Relaxed point defects in LaAsSe4Sr4 (P42/m)

Each is one defect in a periodic cell, named by the atoms that it adds and removes. Nearby atoms may have rearranged, and its site needn't be the most stable one. Unless it was free, the lattice is the bulk crystal's, which may come from another functional.

One Se vacancy (As8La8Se31Sr32, net moment 1 μB), relaxed in r2SCAN+rVV10:
79
Lattice="0 0 12.4385 13.9437 0 12.4385 0 13.9437 12.4385" pbc="T T T"
As 2.023 0.68 3.107
La 2.041 0.68 6.219
Se 3.496 3.458 6.219
Sr 0.693 4.842 6.219
As 2.023 0.68 9.332
Sr 9.091 0.672 9.321
Se 6.307 2.097 9.332
Sr 3.484 3.444 9.321
Sr 2.094 7.65 9.324
Se 0.655 4.881 9.351
La 2.047 0.676 12.439
Se 9.073 0.653 12.439
Sr 6.301 2.085 12.439
Sr 10.453 3.378 12.439
Se 3.52 3.451 12.439
Sr 0.778 4.795 12.439
Se 7.717 4.891 12.439
Sr 4.878 6.263 12.439
Se 2.061 7.631 12.439
Sr 3.443 10.472 12.439
As 0.679 11.93 12.439
Se 6.307 2.097 15.545
Se 10.495 3.52 15.526
Se 0.655 4.881 15.526
Se 4.88 6.263 15.543
Se 9.085 7.67 15.524
Se 3.451 10.446 15.546
Sr 9.091 0.672 15.556
La 13.266 2.036 15.551
Sr 3.484 3.444 15.556
Sr 7.674 4.878 15.553
Sr 2.094 7.65 15.553
Sr 6.255 9.067 15.557
La 0.683 11.914 15.557
Se 9.079 0.676 18.658
As 13.267 2.033 18.658
Sr 6.297 2.092 18.658
Sr 10.491 3.465 18.658
Se 7.687 4.884 18.658
Sr 4.878 6.263 18.658
Se 11.847 6.302 18.658
Se 2.09 7.641 18.658
Sr 9.052 7.689 18.658
Se 6.266 9.061 18.658
Sr 3.447 10.468 18.658
As 0.674 11.916 18.658
Sr 7.645 11.854 18.658
Se 4.865 13.272 18.658
Sr 11.853 6.296 21.686
La 13.266 2.036 21.764
Se 10.495 3.52 21.79
Sr 7.674 4.878 21.763
Se 4.88 6.263 21.772
Se 9.085 7.67 21.791
Sr 6.255 9.067 21.758
Se 13.255 9.054 21.789
Se 3.451 10.446 21.77
Sr 10.466 10.503 21.764
Se 7.642 11.843 21.77
La 0.683 11.914 21.759
Sr 4.85 13.264 21.765
As 13.262 2.054 24.877
Sr 8.974 7.727 24.877
Se 6.244 9.066 24.877
Sr 13.303 9.181 24.877
Se 10.454 10.457 24.877
Sr 7.639 11.849 24.877
Se 4.865 13.271 24.877
La 11.909 13.265 24.877
Se 13.255 9.054 27.965
Sr 10.466 10.503 27.99
Se 7.642 11.843 27.984
Sr 4.85 13.264 27.989
As 11.919 13.269 27.983
Sr 11.853 6.296 28.068
Sr 13.269 9.108 31.096
Se 10.446 10.483 31.096
La 11.905 13.266 31.096
As 11.919 13.269 34.21
